Relaxed structures from a DFT study of these cases:
- an inhibitor layer of C6H6 (bound by C6H6 → C6H5* + ½ H2) on bare Mo(110)
- a full inhibitor layer of C6H6 (bound by C6H6 → C6H5* + ½ H2) on bare Mo(110)

They can include metastable forms and reference structures, such as a clean host or a free molecule. Learned potentials proposed many of the starting structures, and made any amorphous part.

A slab (C36H30Mo88), relaxed in r2SCAN+rVV10 with the first 44 atoms held:
154
Lattice="12.9631 0 0 -6.1003 11.8623 0 0 0 25" pbc="T T F"
Mo 6.482 0 6
Mo 9.15 0.539 6
Mo 11.819 1.078 6
Mo 1.525 1.618 6
Mo 4.194 2.157 6
Mo 6.863 2.696 6
Mo 9.532 3.235 6
Mo -0.762 3.774 6
Mo 1.906 4.314 6
Mo 4.575 4.853 6
Mo 7.244 5.392 6
Mo -3.05 5.931 6
Mo -0.381 6.47 6
Mo 2.288 7.01 6
Mo 4.957 7.549 6
Mo 7.625 8.088 6
Mo -2.669 8.627 6
Mo 0 9.166 6
Mo 2.669 9.706 6
Mo 5.338 10.245 6
Mo -4.957 10.784 6
Mo -2.288 11.323 6
Mo 0 0 8.223
Mo 2.669 0.539 8.223
Mo 5.338 1.078 8.223
Mo 8.007 1.618 8.223
Mo 10.676 2.157 8.223
Mo 0.381 2.696 8.223
Mo 3.05 3.235 8.223
Mo 5.719 3.774 8.223
Mo 8.388 4.314 8.223
Mo -1.906 4.853 8.223
Mo 0.763 5.392 8.223
Mo 3.431 5.931 8.223
Mo 6.1 6.47 8.223
Mo 8.769 7.01 8.223
Mo -1.525 7.549 8.223
Mo 1.144 8.088 8.223
Mo 3.813 8.627 8.223
Mo 6.482 9.166 8.223
Mo -3.813 9.706 8.223
Mo -1.144 10.245 8.223
Mo 1.525 10.784 8.223
Mo 4.194 11.323 8.223
Mo 6.463 0.01 10.449
Mo 11.812 1.106 10.43
Mo 1.556 1.6 10.412
Mo 6.898 2.671 10.44
Mo 4.565 4.857 10.441
Mo 9.895 5.941 10.449
Mo 2.28 7.037 10.43
Mo 4.987 7.531 10.412
Mo -2.633 8.602 10.44
Mo -4.967 10.788 10.441
Mo 9.176 0.533 10.459
Mo 4.201 2.161 10.482
Mo 9.538 3.249 10.487
Mo -0.762 3.781 10.462
Mo 1.914 4.305 10.469
Mo 7.236 5.357 10.477
Mo -0.356 6.464 10.459
Mo 7.633 8.092 10.482
Mo 0.006 9.18 10.488
Mo 2.67 9.712 10.462
Mo 5.345 10.236 10.469
Mo -2.296 11.288 10.477
Mo 0.046 0.007 12.589
Mo 2.685 0.606 12.622
Mo 5.331 1.057 12.629
Mo 7.975 1.659 12.646
Mo 0.411 2.694 12.599
Mo -1.844 4.896 12.644
Mo 0.765 5.474 12.621
Mo 3.477 5.938 12.589
Mo 6.116 6.537 12.622
Mo 8.763 6.988 12.629
Mo -1.557 7.59 12.646
Mo 3.843 8.625 12.598
Mo 1.587 10.827 12.644
Mo 4.197 11.405 12.621
Mo 10.725 2.134 12.68
Mo 2.997 3.243 12.667
Mo 5.679 3.738 12.674
Mo 8.348 4.328 12.678
Mo 1.194 8.065 12.68
Mo 6.429 9.175 12.667
Mo -3.853 9.67 12.673
Mo -1.184 10.26 12.678
H 9.27 2.835 13.572
H -0.262 8.766 13.572
C 4.325 4.429 14.213
C -5.207 10.36 14.213
C 6.334 2.129 14.265
C -0.814 3.262 14.256
C 7.198 3.284 14.293
C -3.197 8.06 14.265
C -2.334 9.215 14.294
C 2.618 9.193 14.256
H 2.39 0.137 14.515
C -0.572 4.687 14.525
H 0.529 5.031 14.526
C 4.696 5.808 14.547
H 5.822 6.069 14.515
C 2.859 10.618 14.525
H 3.96 10.962 14.526
C -4.836 11.739 14.547
H 3.286 2.67 15.015
H 6.717 8.601 15.015
H 11.232 1.477 15.117
C 3.427 3.753 15.109
H 1.7 7.408 15.116
C 6.858 9.684 15.109
C 11.291 2.564 15.17
C 1.759 8.495 15.169
H 5.17 0.777 15.509
C 5.829 1.641 15.511
H 8.603 6.707 15.508
C -3.702 7.571 15.511
C 7.543 3.842 15.561
H 8.237 4.677 15.599
C -1.291 5.319 15.587
C -1.989 9.773 15.562
H -1.297 10.609 15.6
C 2.14 11.25 15.586
C 0.663 0.486 15.688
C 4.095 6.417 15.688
H 8.433 0.437 15.791
H -1.098 6.368 15.791
H 0.97 1.492 15.959
H 4.401 7.423 15.959
C 10.654 3.215 16.215
C 2.844 4.404 16.181
C 1.122 9.146 16.215
C 6.275 10.336 16.181
C -2.146 4.596 16.398
C 1.284 10.527 16.397
C 3.169 5.744 16.456
C 6.6 11.675 16.456
C 6.138 2.245 16.7
C 7.013 3.355 16.726
C -3.394 8.176 16.7
C -2.52 9.286 16.727
H 2.164 3.868 16.834
H 5.595 9.799 16.834
H 10.033 2.648 16.9
H 0.501 8.579 16.9
H 10.299 5.104 17.204
H 0.766 11.035 17.204
H 12.25 0.313 17.306
H 2.718 6.245 17.306
H 5.718 1.868 17.626
H -3.814 7.798 17.626
H 7.266 3.82 17.673
H -2.267 9.751 17.674

A slab (C36H30Mo88), relaxed in r2SCAN+rVV10 with the first 44 atoms held:
154
Lattice="12.9631 0 0 -6.1003 11.8623 0 0 0 25" pbc="T T F"
Mo 6.482 0 6
Mo 9.15 0.539 6
Mo 11.819 1.078 6
Mo 1.525 1.618 6
Mo 4.194 2.157 6
Mo 6.863 2.696 6
Mo 9.532 3.235 6
Mo -0.762 3.774 6
Mo 1.906 4.314 6
Mo 4.575 4.853 6
Mo 7.244 5.392 6
Mo -3.05 5.931 6
Mo -0.381 6.47 6
Mo 2.288 7.01 6
Mo 4.957 7.549 6
Mo 7.625 8.088 6
Mo -2.669 8.627 6
Mo 0 9.166 6
Mo 2.669 9.706 6
Mo 5.338 10.245 6
Mo -4.957 10.784 6
Mo -2.288 11.323 6
Mo 0 0 8.223
Mo 2.669 0.539 8.223
Mo 5.338 1.078 8.223
Mo 8.007 1.618 8.223
Mo 10.676 2.157 8.223
Mo 0.381 2.696 8.223
Mo 3.05 3.235 8.223
Mo 5.719 3.774 8.223
Mo 8.388 4.314 8.223
Mo -1.906 4.853 8.223
Mo 0.763 5.392 8.223
Mo 3.431 5.931 8.223
Mo 6.1 6.47 8.223
Mo 8.769 7.01 8.223
Mo -1.525 7.549 8.223
Mo 1.144 8.088 8.223
Mo 3.813 8.627 8.223
Mo 6.482 9.166 8.223
Mo -3.813 9.706 8.223
Mo -1.144 10.245 8.223
Mo 1.525 10.784 8.223
Mo 4.194 11.323 8.223
Mo 6.471 0.015 10.436
Mo 11.818 1.101 10.434
Mo 1.558 1.608 10.418
Mo 6.9 2.664 10.437
Mo 4.561 4.855 10.449
Mo -0.361 6.45 10.447
Mo 2.267 7.035 10.433
Mo 4.966 7.525 10.431
Mo -2.64 8.611 10.427
Mo -4.964 10.79 10.445
Mo 9.18 0.527 10.477
Mo 4.204 2.169 10.482
Mo 9.54 3.241 10.485
Mo -0.761 3.777 10.461
Mo 1.915 4.305 10.475
Mo 7.228 5.352 10.48
Mo 9.896 5.935 10.453
Mo 7.632 8.088 10.485
Mo -0.001 9.192 10.469
Mo 2.671 9.714 10.459
Mo 5.342 10.236 10.467
Mo -2.299 11.297 10.477
Mo 2.692 0.623 12.622
Mo 5.341 1.064 12.626
Mo 7.98 1.628 12.65
Mo 0.4 2.695 12.601
Mo -1.873 4.868 12.648
Mo 0.734 5.448 12.65
Mo 3.468 5.974 12.588
Mo 6.116 6.537 12.622
Mo 8.769 6.976 12.629
Mo -1.557 7.608 12.639
Mo 1.125 8.075 12.645
Mo 3.871 8.668 12.609
Mo -1.182 10.266 12.643
Mo 1.509 10.735 12.634
Mo 4.188 11.356 12.63
Mo -6.04 11.838 12.585
Mo 10.728 2.115 12.664
Mo 2.985 3.258 12.69
Mo 5.673 3.735 12.696
Mo 8.345 4.308 12.674
Mo 6.46 9.157 12.663
Mo -3.822 9.639 12.678
H 9.271 2.818 13.563
H 0.076 7.019 13.753
C 4.348 4.425 14.235
C -3.136 8.051 14.245
C 3.186 10.02 14.19
C -5.192 10.347 14.218
C 6.369 2.095 14.276
C -0.837 3.205 14.272
C 7.191 3.281 14.303
C -2.217 9.174 14.263
H 1.859 8.258 14.404
H 2.46 0.085 14.469
C -0.594 4.624 14.535
H 0.511 4.958 14.531
C 4.636 5.834 14.511
C 1.891 9.412 14.533
C -4.785 11.731 14.511
H 5.74 6.152 14.566
H 4.699 11.399 14.936
H 3.4 2.662 15.132
C 3.417 3.753 15.104
H 6.809 8.594 15.11
C 3.683 11.013 15.091
H 11.232 1.429 15.156
C 11.28 2.512 15.196
C 6.976 9.669 15.204
C 3.806 6.524 15.441
H 5.306 0.668 15.523
C 5.927 1.559 15.525
H 8.646 6.715 15.491
C -3.641 7.567 15.494
C -1.909 9.754 15.536
C 7.548 3.829 15.571
H 8.201 4.696 15.605
C -1.304 5.266 15.593
H 4.013 7.572 15.645
H -1.232 10.602 15.574
C 0.793 0.489 15.693
H -1.103 6.314 15.795
C 1.311 9.727 15.802
H 1.106 1.503 15.92
C 2.664 4.469 16.033
H 0.465 9.136 16.133
C 10.642 3.17 16.237
C 2.817 5.854 16.154
C 3.009 11.39 16.233
C 6.502 10.317 16.323
C -2.161 4.551 16.41
C 6.822 11.673 16.549
C 1.825 10.719 16.6
C 6.257 2.145 16.718
C 7.083 3.29 16.741
H 1.96 3.948 16.672
C -3.323 8.167 16.68
C -2.451 9.282 16.7
H 9.531 0.286 16.883
H 10.018 2.611 16.924
H 2.202 6.409 16.853
H 5.899 9.778 17.045
H 10.285 5.065 17.213
H 12.541 0.315 17.43
H 1.339 10.963 17.538
H 5.892 1.722 17.648
H -3.744 7.795 17.607
H -2.215 9.764 17.643
H 7.351 3.743 17.69

A slab (C42H35Mo88), relaxed in r2SCAN+rVV10 with the first 44 atoms held:
165
Lattice="12.9631 0 0 -6.1003 11.8623 0 0 0 25" pbc="T T F"
Mo 6.482 0 6
Mo 9.15 0.539 6
Mo 11.819 1.078 6
Mo 1.525 1.618 6
Mo 4.194 2.157 6
Mo 6.863 2.696 6
Mo 9.532 3.235 6
Mo -0.762 3.774 6
Mo 1.906 4.314 6
Mo 4.575 4.853 6
Mo 7.244 5.392 6
Mo -3.05 5.931 6
Mo -0.381 6.47 6
Mo 2.288 7.01 6
Mo 4.957 7.549 6
Mo 7.625 8.088 6
Mo -2.669 8.627 6
Mo 0 9.166 6
Mo 2.669 9.706 6
Mo 5.338 10.245 6
Mo -4.957 10.784 6
Mo -2.288 11.323 6
Mo 0 0 8.223
Mo 2.669 0.539 8.223
Mo 5.338 1.078 8.223
Mo 8.007 1.618 8.223
Mo 10.676 2.157 8.223
Mo 0.381 2.696 8.223
Mo 3.05 3.235 8.223
Mo 5.719 3.774 8.223
Mo 8.388 4.314 8.223
Mo -1.906 4.853 8.223
Mo 0.763 5.392 8.223
Mo 3.431 5.931 8.223
Mo 6.1 6.47 8.223
Mo 8.769 7.01 8.223
Mo -1.525 7.549 8.223
Mo 1.144 8.088 8.223
Mo 3.813 8.627 8.223
Mo 6.482 9.166 8.223
Mo -3.813 9.706 8.223
Mo -1.144 10.245 8.223
Mo 1.525 10.784 8.223
Mo 4.194 11.323 8.223
Mo 9.193 0.517 10.421
Mo 11.808 1.097 10.437
Mo 6.888 2.686 10.423
Mo 4.571 4.85 10.443
Mo 9.898 5.916 10.449
Mo -2.655 8.59 10.419
Mo -0.034 9.172 10.416
Mo 2.67 9.701 10.447
Mo 5.368 10.239 10.432
Mo -4.965 10.785 10.442
Mo 6.486 0.01 10.461
Mo 1.525 1.626 10.487
Mo 4.205 2.166 10.494
Mo 9.521 3.23 10.482
Mo -0.737 3.784 10.479
Mo 1.943 4.33 10.517
Mo 7.219 5.375 10.47
Mo -0.366 6.435 10.479
Mo 2.258 7.005 10.453
Mo 4.937 7.544 10.476
Mo 7.645 8.089 10.477
Mo -2.315 11.321 10.477
Mo 2.687 0.558 12.648
Mo 5.308 1.037 12.624
Mo 10.64 2.122 12.618
Mo 0.379 2.683 12.63
Mo 8.415 4.371 12.643
Mo 8.742 7.018 12.645
Mo -1.616 7.577 12.57
Mo 1.163 8.019 12.623
Mo 3.82 8.665 12.593
Mo 6.419 9.154 12.638
Mo -1.136 10.221 12.626
Mo 1.502 10.761 12.591
Mo 4.133 11.292 12.593
Mo -6.055 11.803 12.631
Mo 8.003 1.526 12.652
Mo 3.048 3.245 12.662
Mo 5.801 3.675 12.676
Mo -1.956 4.818 12.672
Mo 3.543 5.947 12.745
Mo 6.138 6.541 12.654
Mo -3.759 9.735 12.687
Mo 0.677 5.36 12.766
H -0.657 1.457 13.635
H 0.483 9.594 13.675
C 9.669 0.99 14.209
C 6.645 2.144 14.217
C 4.374 4.332 14.215
C 2.751 7.485 14.182
C -3.219 8.116 14.25
C -4.529 11.013 14.247
C 2.568 11.805 14.245
C -2.128 9.072 14.261
H 8.384 3.549 14.381
H 6.095 5.751 14.382
C -0.411 4.449 14.514
H 1.543 5.665 14.454
H 6.905 9.388 14.5
C 7.06 10.547 14.521
C 7.24 3.436 14.577
C 4.952 5.635 14.577
H -2.025 5.942 14.572
C 1.502 6.815 14.558
H 5.544 0.435 15.006
H 3.191 2.677 15.002
H 4.349 8.749 14.98
H 1.078 2.949 15.055
C -1.564 5.074 15.073
H 3.273 0.157 15.181
C 5.876 1.459 15.206
C 3.522 3.711 15.174
C 3.344 8.354 15.159
C -3.898 11.829 15.247
C 10.109 1.575 15.433
H 10.886 2.33 15.409
C 0.196 3.498 15.381
H 8.333 7.029 15.497
C -3.792 7.723 15.504
C -1.64 9.499 15.54
C 2.083 11.427 15.538
H -0.783 10.164 15.585
H 1.343 10.639 15.603
C 6.391 11.06 15.684
C 0.913 7.14 15.828
C 7.041 3.902 15.921
C 4.739 6.111 15.909
H 5.382 10.717 15.898
H 0.02 6.606 16.131
H 7.584 4.787 16.241
C 1.512 0.415 16.35
H 5.339 6.945 16.256
C 2.723 8.652 16.344
C 5.642 2.001 16.445
C 3.205 4.311 16.378
C -2.031 4.833 16.367
C 0.16 0.054 16.546
C 9.571 1.208 16.636
C 8.601 0.184 16.683
C -0.215 3.315 16.694
H 10.066 5.377 16.723
C 1.482 8.06 16.665
C -3.327 8.214 16.693
C -2.223 9.096 16.71
C 6.249 3.225 16.806
C 3.842 5.503 16.753
H 2.027 1.015 17.095
H 2.537 3.815 17.071
H 3.207 9.315 17.051
H 5.059 1.45 17.177
C -1.321 3.994 17.206
H 0.346 2.645 17.332
H 12.583 0.42 17.412
H 9.906 1.692 17.547
H -3.794 7.916 17.626
H 1.001 8.293 17.609
H 2.082 11.744 17.638
H 3.666 5.916 17.739
H -1.834 9.454 17.657
H 6.112 3.612 17.809
H -1.614 3.868 18.242

A slab (C42H35Mo88), relaxed in r2SCAN+rVV10 with the first 44 atoms held:
165
Lattice="12.9631 0 0 -6.1003 11.8623 0 0 0 25" pbc="T T F"
Mo 6.482 0 6
Mo 9.15 0.539 6
Mo 11.819 1.078 6
Mo 1.525 1.618 6
Mo 4.194 2.157 6
Mo 6.863 2.696 6
Mo 9.532 3.235 6
Mo -0.762 3.774 6
Mo 1.906 4.314 6
Mo 4.575 4.853 6
Mo 7.244 5.392 6
Mo -3.05 5.931 6
Mo -0.381 6.47 6
Mo 2.288 7.01 6
Mo 4.957 7.549 6
Mo 7.625 8.088 6
Mo -2.669 8.627 6
Mo 0 9.166 6
Mo 2.669 9.706 6
Mo 5.338 10.245 6
Mo -4.957 10.784 6
Mo -2.288 11.323 6
Mo 0 0 8.223
Mo 2.669 0.539 8.223
Mo 5.338 1.078 8.223
Mo 8.007 1.618 8.223
Mo 10.676 2.157 8.223
Mo 0.381 2.696 8.223
Mo 3.05 3.235 8.223
Mo 5.719 3.774 8.223
Mo 8.388 4.314 8.223
Mo -1.906 4.853 8.223
Mo 0.763 5.392 8.223
Mo 3.431 5.931 8.223
Mo 6.1 6.47 8.223
Mo 8.769 7.01 8.223
Mo -1.525 7.549 8.223
Mo 1.144 8.088 8.223
Mo 3.813 8.627 8.223
Mo 6.482 9.166 8.223
Mo -3.813 9.706 8.223
Mo -1.144 10.245 8.223
Mo 1.525 10.784 8.223
Mo 4.194 11.323 8.223
Mo 9.198 0.513 10.424
Mo 11.806 1.091 10.437
Mo 6.891 2.684 10.421
Mo 4.574 4.852 10.443
Mo 9.898 5.92 10.443
Mo -2.645 8.608 10.425
Mo -0.029 9.177 10.42
Mo 5.374 10.234 10.45
Mo -4.961 10.794 10.443
Mo 6.484 0.01 10.463
Mo 1.516 1.632 10.478
Mo 4.203 2.163 10.494
Mo 9.521 3.227 10.475
Mo -0.739 3.79 10.48
Mo 1.948 4.337 10.514
Mo 7.218 5.372 10.465
Mo -0.363 6.442 10.479
Mo 2.26 7.01 10.45
Mo 4.932 7.546 10.474
Mo 7.636 8.088 10.471
Mo 2.671 9.705 10.453
Mo -2.313 11.314 10.479
Mo 5.319 1.05 12.634
Mo 10.641 2.12 12.614
Mo 0.38 2.712 12.609
Mo 8.419 4.363 12.636
Mo 6.151 6.545 12.629
Mo 8.758 6.979 12.629
Mo -1.605 7.585 12.568
Mo 1.15 8.031 12.621
Mo 3.817 8.668 12.59
Mo 6.46 9.171 12.634
Mo -1.162 10.233 12.64
Mo 1.505 10.773 12.592
Mo 4.147 11.296 12.602
Mo -5.996 11.841 12.649
Mo 2.718 0.6 12.658
Mo 7.996 1.526 12.664
Mo 3.057 3.255 12.665
Mo 5.795 3.68 12.675
Mo -1.947 4.81 12.668
Mo 3.546 5.96 12.747
Mo -3.83 9.65 12.672
Mo 0.674 5.377 12.767
H -0.699 1.487 13.583
H 0.472 9.61 13.672
C 9.686 0.971 14.221
C 6.627 2.16 14.235
C 4.385 4.357 14.22
C 2.741 7.5 14.18
C -3.161 8.087 14.236
C -5.208 10.293 14.219
H 8.412 3.513 14.349
C -2.151 9.125 14.269
C 2.554 11.816 14.251
H 6.109 5.776 14.372
C -0.421 4.477 14.521
H 1.549 5.675 14.451
H -3.569 11.793 14.485
C 7.261 3.446 14.558
C 4.965 5.665 14.568
H -2.076 5.917 14.593
C 1.498 6.822 14.558
C -4.718 11.633 14.569
H 3.233 2.7 15.03
H 1.124 3.053 15.038
H 6.63 8.594 15.004
H 4.296 8.84 14.956
H 5.477 0.509 15.078
C -1.591 5.061 15.086
C 3.313 8.394 15.144
C 6.855 9.659 15.138
C 3.55 3.739 15.194
C 5.873 1.511 15.26
H 10.961 2.241 15.434
C 0.217 3.543 15.38
C 10.153 1.521 15.451
H 8.492 6.853 15.461
C -3.7 7.623 15.481
C 2.051 11.447 15.538
C -1.715 9.579 15.557
H -0.918 10.315 15.616
H 1.282 10.686 15.596
C 0.937 0.34 15.803
C 0.901 7.145 15.824
C 7.101 3.945 15.896
C 4.752 6.154 15.898
H 1.421 1.247 16.142
H 0.01 6.608 16.125
H 7.66 4.832 16.18
H 5.346 6.996 16.238
C 2.69 8.685 16.33
C 6.367 10.31 16.252
C 3.238 4.347 16.395
C -2.051 4.785 16.376
C 5.687 2.079 16.494
C 6.849 11.592 16.582
C 8.591 0.179 16.689
C 9.603 1.16 16.651
C -0.19 3.322 16.689
H 10.028 5.292 16.741
C -3.284 8.13 16.679
C 1.459 8.076 16.657
C -2.272 9.117 16.718
C 6.325 3.299 16.816
C 3.864 5.551 16.752
H 5.666 9.809 16.912
H 3.156 9.373 17.023
H 2.583 3.851 17.101
H 5.105 1.559 17.248
C -1.319 3.954 17.206
H 0.385 2.658 17.326
H 12.608 0.211 17.491
H 9.961 1.615 17.568
H -3.721 7.769 17.605
H 0.973 8.311 17.598
H 2.057 11.748 17.641
H 3.691 5.974 17.735
H -1.923 9.494 17.674
H 6.218 3.71 17.813
H -1.616 3.801 18.237

A slab (C18H15Mo88), relaxed in r2SCAN+rVV10 with the first 44 atoms held:
121
Lattice="12.9631 0 0 -6.1003 11.8623 0 0 0 25" pbc="T T F"
Mo 6.482 0 6
Mo 9.15 0.539 6
Mo 11.819 1.078 6
Mo 1.525 1.618 6
Mo 4.194 2.157 6
Mo 6.863 2.696 6
Mo 9.532 3.235 6
Mo -0.762 3.774 6
Mo 1.906 4.314 6
Mo 4.575 4.853 6
Mo 7.244 5.392 6
Mo -3.05 5.931 6
Mo -0.381 6.47 6
Mo 2.288 7.01 6
Mo 4.957 7.549 6
Mo 7.625 8.088 6
Mo -2.669 8.627 6
Mo 0 9.166 6
Mo 2.669 9.706 6
Mo 5.338 10.245 6
Mo -4.957 10.784 6
Mo -2.288 11.323 6
Mo 0 0 8.223
Mo 2.669 0.539 8.223
Mo 5.338 1.078 8.223
Mo 8.007 1.618 8.223
Mo 10.676 2.157 8.223
Mo 0.381 2.696 8.223
Mo 3.05 3.235 8.223
Mo 5.719 3.774 8.223
Mo 8.388 4.314 8.223
Mo -1.906 4.853 8.223
Mo 0.763 5.392 8.223
Mo 3.431 5.931 8.223
Mo 6.1 6.47 8.223
Mo 8.769 7.01 8.223
Mo -1.525 7.549 8.223
Mo 1.144 8.088 8.223
Mo 3.813 8.627 8.223
Mo 6.482 9.166 8.223
Mo -3.813 9.706 8.223
Mo -1.144 10.245 8.223
Mo 1.525 10.784 8.223
Mo 4.194 11.323 8.223
Mo 6.849 2.705 10.437
Mo -0.741 3.771 10.431
Mo 7.264 5.392 10.447
Mo 2.285 7.03 10.439
Mo 7.573 8.091 10.445
Mo -2.69 8.626 10.432
Mo 2.665 9.736 10.41
Mo 6.473 0.031 10.491
Mo 9.129 0.528 10.501
Mo 11.813 1.069 10.452
Mo 1.531 1.607 10.462
Mo 4.183 2.166 10.454
Mo 9.543 3.246 10.476
Mo 1.937 4.32 10.463
Mo 4.61 4.852 10.472
Mo -3.043 5.961 10.458
Mo -0.37 6.443 10.452
Mo 4.934 7.542 10.465
Mo 0.009 9.177 10.476
Mo 5.332 10.252 10.477
Mo -4.962 10.782 10.458
Mo -2.284 11.319 10.466
Mo 0.39 2.666 12.543
Mo 2.65 0.544 12.598
Mo 10.729 2.152 12.593
Mo 3.056 3.19 12.612
Mo 5.704 3.778 12.572
Mo 8.438 4.26 12.583
Mo 0.781 5.379 12.618
Mo 8.777 7.055 12.635
Mo 1.141 8.066 12.57
Mo 3.817 8.616 12.597
Mo 6.52 9.188 12.619
Mo -3.802 9.711 12.566
Mo -1.206 10.274 12.641
Mo 4.209 11.365 12.648
Mo 6.862 11.847 12.618
Mo 5.381 1.034 12.664
Mo 8.01 1.736 12.735
Mo -1.855 4.786 12.742
Mo 3.395 5.876 12.67
Mo -1.476 7.578 12.656
Mo 6.185 6.442 12.77
Mo 1.62 10.649 12.755
C 0.013 11.493 14.17
C -2.912 6.595 14.263
C 4.286 7.387 14.264
C 6.697 0.982 14.556
C 2.687 11.526 14.648
C 5.715 5.07 14.686
C 9.995 5.178 14.655
C -0.526 5.285 14.672
C 5.686 7.51 14.695
C 8.135 0.984 14.802
C 4.232 4.984 14.783
C 3.539 6.232 14.8
C -0.532 6.765 14.826
C -1.805 7.391 14.818
C 0.572 10.324 14.811
H 9.04 4.709 14.945
H 3.764 11.504 14.904
H 6.265 4.171 14.98
C -1.741 4.531 14.969
H 0.394 4.776 14.982
C 6.386 6.317 15.011
H 6.089 8.486 14.999
C 1.963 10.335 15.03
H -0.023 9.468 15.117
H 6.116 1.628 15.218
H 3.805 4.118 15.29
H 2.609 6.361 15.342
H -1.997 8.329 15.326
H -1.691 3.557 15.441
H 0.3 7.225 15.357
H 2.487 9.475 15.433
H 7.364 6.328 15.477
H 8.518 1.653 15.571
